Relaxed structures: BiSc on amorphous SiO2

The learned potential PET-MAD made the oxide and the electrode by melting and quenching. DFT then relaxed the atoms toward forces of 0.1 eV/Å.

A periodic stack of oxide and electrode (Bi20O68Sc20Si34), relaxed in r2SCAN:
142
Lattice="10.5 0 0 0 10.5 0 0 0 25.189" pbc="T T T"
O 6.889 7.71 0.023
O 5.425 5.515 0.341
Si 3.474 8.63 0.445
Si 5.248 3.944 0.658
O 9.408 4.05 0.716
O 6.74 3.318 0.791
Si 0.299 4.908 0.817
O 1.616 3.989 1.034
Si 5.923 6.896 1.022
O 7.301 10.18 0.989
O 4.621 7.825 1.259
Si 8.187 3.352 1.547
O 2.693 9.562 1.499
O 2.5 1.666 1.76
O 8.609 1.822 1.847
O 4.208 3.74 1.893
Si 2.651 3.247 2.034
O 0.128 5.949 2.039
Si 7.962 0.399 2.278
O 6.795 6.537 2.339
Si 2.417 0.256 2.552
O 7.919 4.171 2.916
O 9.04 9.869 2.851
O 0.985 0.061 3.254
O 6.856 0.683 3.425
O 2.22 3.606 3.542
Si 7.508 5.628 3.486
Si 10.447 6.51 3.549
O 0.277 8.076 3.597
O 3.518 0.323 3.726
Si 10.311 9.601 3.813
O 8.892 6.292 4.009
O 4.697 7.533 4.244
O 1.069 5.796 4.476
O 6.365 5.436 4.635
Si 2.175 4.66 4.761
Si 6.608 0.406 4.998
O 3.683 5.211 5.023
Si 4.977 6.141 5.061
O 6.387 9.304 5.24
Si 3.743 0.504 5.32
O 9.892 9.846 5.351
O 5.236 1.154 5.454
Si 5.031 8.483 5.554
O 0.014 1.774 5.659
O 7.848 0.923 5.925
O 3.809 9.473 5.904
O 2.61 1.352 6.061
O 1.726 3.845 6.062
Si 9.518 0.616 6.37
Si 1.34 2.313 6.428
O 5.216 7.062 6.481
Bi 8.584 3.942 7.451
O 1.017 2.421 7.992
Sc 7.434 1.292 8.143
Bi 5.682 3.752 8.415
Bi 9.742 6.504 8.69
Sc 5.561 6.747 8.699
Bi 5.628 9.691 8.792
Sc 1.109 4.137 9.223
Sc 10.301 1.319 9.328
Sc 8.366 8.887 9.848
Bi 2.973 6.306 9.863
Sc 7.941 4.373 10.437
Bi 2.519 1.792 10.523
Sc 3.306 9.186 10.54
Sc 5.229 1.614 10.615
Bi 0.482 9.332 11.008
Bi 7.998 1.184 11.219
Bi 7.055 7.078 11.646
Sc 0.407 6.433 11.663
Bi 10.393 3.419 12.026
Bi 5.612 3.917 12.629
Sc 4.183 6.575 12.591
Bi 4.749 10.004 12.955
Sc 3.115 2.269 13.412
Sc 9.537 0.027 13.463
Sc 8.19 5.168 13.694
Sc 1.918 8.66 13.772
Sc 6.594 1.607 14.108
Bi 1.966 5.157 14.101
Bi 9.692 7.644 14.269
Sc 6.79 8.207 14.722
Bi 1.283 0.558 15.253
Sc 4.811 4.88 15.368
Bi 8.867 3.143 15.739
Bi 4.028 7.583 15.811
Sc 4.205 10.444 15.859
Sc 1.346 3.228 16.181
Bi 7.363 10.452 16.486
Bi 7.356 5.688 16.689
Bi 4.087 2.623 16.959
Sc 6.781 2.79 17.689
O 0.111 7.927 17.759
O 0.973 2.601 18.465
O 0.376 5.284 18.674
O 1.73 10.293 18.776
Si 0.655 9.025 18.88
Si 10.402 6.819 18.988
Si 1.606 1.324 19.395
Si 0.297 3.826 19.375
O 9.784 9.721 19.417
O 9.283 3.369 19.618
O 8.937 6.764 19.703
O 0.917 7.755 19.944
O 6.784 3.128 20.026
O 2.878 2.075 20.101
O 3.757 7.394 20.429
O 6.556 7.911 20.538
O 8.379 1.01 20.605
O 0.517 1.151 20.609
Si 8.271 2.585 20.576
Si 9.741 0.151 20.716
O 1.088 3.867 20.786
O 3.503 4.756 20.753
Si 7.839 6.958 20.876
Si 2.627 3.409 21.043
O 7.132 5.538 21.2
Si 5.096 7.907 21.252
Si 6.736 4.036 21.479
Si 3.518 6.184 21.544
O 4.8 9.347 21.903
O 8.081 3.262 22.041
O 9.771 9.888 22.105
O 8.572 7.53 22.201
O 5.457 3.695 22.342
O 4.903 6.654 22.338
O 2.958 2.953 22.554
O 2.318 6.175 22.627
O 4.859 1.177 23.007
Si 9.57 8.549 22.977
Si 4.444 2.711 23.15
O 0.511 7.908 23.213
Si 5.076 10.111 23.298
O 6.618 9.859 23.694
Si 1.495 6.828 23.876
O 8.965 9 24.406
O 4.116 9.578 24.479
O 0.589 5.717 24.63
O 4.476 3.175 24.667
O 2.481 7.56 24.928
Si 7.445 9.194 24.912

A periodic stack of oxide and electrode (Bi20O68Sc20Si34), relaxed in r2SCAN:
142
Lattice="10.5 0 0 0 10.5 0 0 0 27.0328" pbc="T T T"
O 5.35 8.48 0.022
O 4.792 1.204 0.178
O 7.906 8.221 0.662
Si 9.34 7.464 0.877
O 2.683 0.105 1.204
Si 6.443 8.664 1.177
O 10.201 8.634 1.55
Si 5.397 1.087 1.669
O 6.237 10.204 1.779
O 9.578 6.155 1.856
O 6.014 2.514 2.242
O 6.208 7.531 2.277
O 0.634 0.265 2.531
O 1.671 5.894 2.53
O 3.786 4.174 2.599
Si 2.259 0.558 2.739
O 4.085 1.378 2.749
Si 10.167 9.562 2.843
Si 0.117 5.526 2.962
Si 4.667 2.927 3.142
O 0.047 3.905 3.126
Si 3.044 5.471 3.301
O 8.722 10.138 3.388
O 1.857 2.008 3.476
O 4.148 6.637 3.474
Si 5.668 7.148 3.712
O 2.797 9.879 3.77
Si 0.493 2.67 4.104
O 0.237 8.699 4.098
O 9.621 1.843 4.44
O 10.226 6.087 4.439
O 6.608 6.05 4.474
O 5.81 8.492 4.612
Si 8.669 0.561 4.748
O 4.912 3.176 4.697
O 2.559 5.148 4.792
O 7.128 0.91 5.184
Si 3.12 9.826 5.36
O 4.259 0.502 5.509
O 1.046 3.132 5.568
Si 0.211 9.133 5.639
O 9.463 10.174 5.923
Si 10.101 6.222 6.044
Si 5.768 0.743 6.138
Si 1.965 4.365 6.063
Si 6.903 5.899 6.083
O 3.818 8.54 6.121
O 1.615 9.855 6.051
Si 5.456 8.487 6.211
Si 4.908 3.483 6.31
O 8.522 5.832 6.401
O 10.373 7.791 6.507
O 6.055 4.605 6.557
O 0.822 5.36 6.744
O 3.374 3.87 6.79
O 6.193 7.184 6.825
O 6.033 9.833 6.921
O 5.517 2.116 6.968
Sc 10.024 9.76 8.889
Bi 8.181 1.386 9.417
Bi 2.041 0.472 9.848
Bi 5.688 4.716 9.955
Sc 8.634 4.287 10.165
Bi 9.04 7.256 10.174
Bi 3.199 7.934 10.287
Bi 1.153 3.577 10.547
Sc 5.991 7.352 11.102
Sc 6.179 2.253 11.312
Sc 8.058 9.702 11.562
Sc 3.325 5.223 11.664
Sc 10.202 1.372 11.756
Sc 0.784 8.809 11.752
Bi 5.157 10.149 12.164
Bi 8.483 3.551 13.101
Sc 8.622 6.638 13.109
Bi 1.161 6.351 13.466
Bi 4.248 2.899 13.568
Sc 1.013 3.398 13.792
Bi 5.356 6.223 13.795
Bi 1.877 0.547 13.894
Sc 3.357 8.443 14.16
Sc 6.661 8.784 14.241
Bi 9.433 9.849 14.18
Sc 7.048 1.301 14.515
Sc 3.138 5.157 15.41
Sc 6.866 4.332 15.586
Sc 0.135 6.106 16.244
Sc 3.51 1.975 16.252
Bi 8.016 7.051 16.25
Bi 5.25 10.118 16.477
Bi 0.966 3.331 16.849
Sc 5.212 7.08 16.87
Bi 2.412 7.736 16.996
Bi 8.155 2.272 17.161
Sc 7.957 9.816 17.74
Bi 4.874 4.2 17.783
Sc 2.332 5.341 18.757
Bi 10.013 6.01 19.096
O 7.828 9.537 19.651
Si 0.19 8.378 20.145
O 0.3 10.078 20.125
O 7.023 7.243 20.587
O 1.772 8.14 20.62
O 2.831 5.747 20.921
Si 7.933 8.589 20.943
O 4.437 7.694 21.14
O 5.349 5.179 21.207
O 1.036 1.889 21.298
O 9.488 8.225 21.307
Si 5.761 6.752 21.446
Si 2.87 7.356 21.425
Si 0.504 0.361 21.521
O 3.261 3.306 21.571
Si 3.891 4.771 21.781
Si 1.853 2.87 22.294
O 7.301 9.119 22.368
O 9.74 0.289 22.608
O 1.474 10.066 22.628
O 1.02 4.21 22.748
O 6.095 6.911 23.025
O 2.544 7.366 23.009
O 3.889 5.198 23.348
Si 6.828 8.225 23.634
O 2.223 2.114 23.671
Si 0.237 10.061 23.727
O 9.96 5.844 24.191
Si 3.1 6.373 24.168
Si 0.667 4.751 24.262
O 10.432 8.591 24.319
O 5.756 9.043 24.534
O 8.036 7.676 24.557
Si 9.579 7.303 24.84
O 0.447 0.624 24.949
O 1.901 5.595 24.917
Si 1.344 1.981 25.029
O 0.48 3.377 25.153
O 3.924 7.254 25.233
Si 4.625 8.665 25.629
O 3.529 9.86 25.798
O 2.393 1.775 26.237
O 9.837 7.097 26.428
Si 3.312 0.592 26.84
